Relaxed structures from a DFT study of the gas-phase insertion BBr3 + SiH2 → BBr2SiH2Br

They can include metastable forms and fragments. Learned potentials proposed many of the starting structures.

A free molecule (1 B, 3 Br, 2 H and 1 Si atoms, singlet), relaxed in ωB97X-D3(BJ):
7
pbc="F F F"
Br 2.466 -0.752 0.316
Si 0.252 -0.763 0.35
H -0.194 -0.906 1.757
H -0.223 -1.922 -0.442
B -0.493 0.932 -0.423
Br 0.577 2.329 -1.099
Br -2.386 1.082 -0.459

The reactants' complex (1 B, 3 Br, 2 H and 1 Si atoms, singlet), relaxed in ωB97X-D3(BJ):
7
pbc="F F F"
Br -1.226 0.513 1.269
B 0.6 -0.045 0.421
Br 1.466 -1.403 1.508
Br 1.636 1.501 -0.121
Si -1.469 -0.6 -0.859
H 0.219 -0.679 -0.647
H -1.228 0.712 -1.571
